Relaxed point defects in La6IrO12 (R-3)

Each is one defect in a periodic cell, named by the atoms that it adds and removes. Nearby atoms may have rearranged, and its site needn't be the most stable one. Unless it was free, the lattice is the bulk crystal's, which may come from another functional.

One O vacancy (Ir6La36O71, net moment 0.1 μB), relaxed in r2SCAN:
113
Lattice="-10.3079 0 0 15.4619 8.9269 9.9267 -25.7699 8.9269 -9.9267" pbc="T T T"
O -27.332 9.315 -8.839
O -32.039 10.583 -7.672
O -29.496 7.713 -7.315
La -21.422 8.173 -6.807
La -24.94 6.64 -6.452
La -28.19 9.335 -6.53
La -23.87 10.776 -6.522
O -16.826 7.247 -5.92
O -23.586 8.566 -5.912
O -20.077 10.319 -5.582
O -22.236 12.3 -5.562
O -21.731 4.746 -4.358
O -18.99 5.591 -4.361
O -21.081 7.537 -4.368
O -26.869 13.599 -4.339
O -17.479 9.425 -4.174
O -24.514 10.678 -4.183
O -14.682 6.9 -4.033
La -17.009 7.127 -3.497
La -13.087 8.504 -3.479
Ir -20.603 5.961 -3.31
La -19.768 9.637 -3.164
La -16.246 11.27 -3.22
La -23.009 12.347 -3.181
La -19.077 13.757 -3.164
La -17.855 3.42 -3.112
La -13.913 4.838 -3.127
O -11.669 10.223 -2.691
O -13.31 2.654 -2.604
O -16.278 5.069 -2.595
O -18.478 11.563 -2.581
O -21.423 13.937 -2.606
O -11.917 6.343 -2.275
O -9.153 7.184 -2.28
O -17.086 15.238 -2.278
O -9.82 4.391 -2.24
O -14.964 13.322 -2.22
O -16.6 7.767 -1.074
O -13.779 8.559 -1.074
O -10.778 1.591 -1.034
O -15.979 10.638 -0.998
O -21.747 16.659 -1.041
O -9.542 9.837 -0.753
O -4.34 0.941 -0.712
O -7.318 3.304 -0.696
O -14.112 4.674 -0.712
O -12.481 12.231 -0.732
O -19.263 13.608 -0.715
La -6.684 1.113 -0.167
La -5.986 5.295 -0.158
La -11.899 10.035 -0.222
La -11.14 14.165 -0.185
La -2.766 2.57 -0.148
La -7.955 11.451 -0.125
Ir -5.166 8.924 0.017
Ir -20.589 17.85 -0.002
La -12.726 6.424 0.144
La -13.875 16.729 0.14
La -9.499 3.633 0.199
La -8.753 7.801 0.19
La -14.649 12.584 0.198
La -17.848 15.281 0.161
O -1.361 4.282 0.728
O -11.108 8.007 0.733
O -6.537 13.168 0.728
O -13.298 14.554 0.739
O -16.21 16.864 0.692
O -8.191 5.57 0.777
O -4.671 7.25 1.032
O -9.81 16.268 1.042
O 1.168 1.193 1.054
O -6.874 9.29 1.067
O -4.049 10.108 1.069
O -5.593 4.499 2.246
O -11.453 10.721 2.247
O -3.34 2.564 2.306
O -8.712 11.53 2.278
O -10.79 13.497 2.265
O -2.147 6.277 2.611
O -8.977 7.618 2.629
O -4.369 12.858 2.622
O -7.313 15.197 2.59
O 0.679 3.743 2.733
La -1.644 4.198 3.132
La -0.833 8.28 3.128
La -6.727 13.01 3.145
La -2.734 14.428 3.145
La 2.336 5.495 3.173
Ir -5.079 2.976 3.311
Ir -0.015 11.907 3.315
La -4.366 6.648 3.464
La -7.543 9.332 3.451
La -3.604 10.783 3.493
O 3.746 7.177 4.021
O -3.012 8.591 4.015
O -5.948 10.951 4.021
O 6.386 4.269 4.351
O 0.456 10.315 4.355
O -1.625 12.29 4.364
O 1.114 13.11 4.375
O -0.496 7.504 5.549
O 1.606 5.577 5.578
O 5.923 6.917 5.917
O 3.002 9.265 5.904
O -3.787 10.639 5.914
La 3.585 7.079 6.442
La 7.539 8.508 6.436
La 4.323 11.208 6.444
Ir 10.302 5.951 6.618
La 0.831 9.639 6.785
O 8.95 10.211 7.324
O 11.422 7.175 7.661
O 6.773 8.552 8.865
